Relaxed structures: Fm-3m CdF2(110) on P21/m ZrS3(001)

1 cell of CdF2(110) on 1 of ZrS3(001), with [1-10] along [010]; the film is strained by −4.4% and −4.4% in the plane and +5.3% along its normal. The learned potential PET-MAD placed the film on the substrate, for up to three pairs of terminations. DFT then relaxed up to 6 Å on each side of the interface, with the rest of the substrate held and the rest of the film rigid, and the same atoms of each slab alone.

The interface (10 Cd, 20 F, 18 S and 6 Zr atoms), relaxed in r2SCAN+rVV10:
54
Lattice="3.6367 0 0 0 5.1429 0 0 0 57.6" pbc="T T F"
S 0.903 1.978 6.566
S 0.91 5.057 6.559
Zr 2.726 0.947 8.135
S 2.728 3.519 9.048
S 0.908 0.942 9.999
Zr 0.909 3.515 10.911
S 2.728 2.474 12.47
S 2.728 4.537 12.49
S 0.909 1.086 15.51
S 0.909 3.149 15.53
Zr 2.728 2.108 17.09
S 2.728 4.681 17.987
S 0.909 2.108 18.96
Zr 0.909 4.681 19.857
S 2.728 0.56 21.436
S 2.728 3.64 21.417
S 0.909 2.251 24.456
S 0.909 4.315 24.476
Zr 2.728 3.274 26.036
S 2.726 0.701 26.934
S 0.909 3.268 27.906
Zr 0.907 0.692 28.803
S 2.724 1.735 30.37
S 2.726 4.811 30.363
F 0.883 0.923 32.983
F 0.882 3.502 32.957
Cd 2.7 2.226 33.143
Cd 0.88 4.791 34.935
F 2.698 0.961 35.037
F 2.698 3.484 35.031
F 0.88 0.891 36.993
Cd 2.698 2.215 37.022
F 0.88 3.536 36.99
F 2.699 0.959 38.993
F 2.698 3.47 38.993
Cd 0.88 4.786 38.993
F 0.88 0.898 40.997
Cd 2.698 2.214 40.996
F 0.88 3.53 40.996
F 2.699 0.959 42.999
F 2.698 3.47 43
Cd 0.88 4.786 43
F 0.88 0.898 45.003
Cd 2.698 2.214 45.003
F 0.88 3.53 45.003
F 2.697 0.962 47.006
F 2.699 3.464 47.006
Cd 0.88 4.784 46.975
F 0.879 0.904 48.955
F 0.878 3.518 48.953
Cd 2.698 2.213 49.076
Cd 0.881 4.782 50.85
F 2.697 0.916 51.036
F 2.7 3.506 51.035

The strained slab of Fm-3m CdF2(110) alone (10 Cd and 20 F atoms), relaxed in r2SCAN+rVV10:
30
Lattice="3.6367 0 0 0 5.1429 0 0 0 32" pbc="T T F"
F 0.878 0.934 6.966
F 0.878 3.486 6.966
Cd 2.696 2.21 7.145
Cd 0.876 4.781 8.936
F 2.695 0.947 9.037
F 2.695 3.472 9.037
F 0.876 0.887 10.994
Cd 2.695 2.21 11.03
F 0.876 3.533 10.993
F 2.695 0.955 12.998
F 2.695 3.465 12.998
Cd 0.877 4.781 12.998
F 0.877 0.894 15.001
Cd 2.695 2.21 15.001
F 0.877 3.526 15.001
F 2.695 0.955 17.004
F 2.695 3.465 17.004
Cd 0.877 4.781 17.004
F 0.877 0.894 19.008
Cd 2.695 2.21 19.007
F 0.877 3.526 19.007
F 2.693 0.957 21.011
F 2.696 3.46 21.011
Cd 0.876 4.779 20.979
F 0.876 0.9 22.959
F 0.875 3.514 22.958
Cd 2.695 2.208 23.081
Cd 0.878 4.778 24.854
F 2.694 0.911 25.041
F 2.697 3.501 25.04
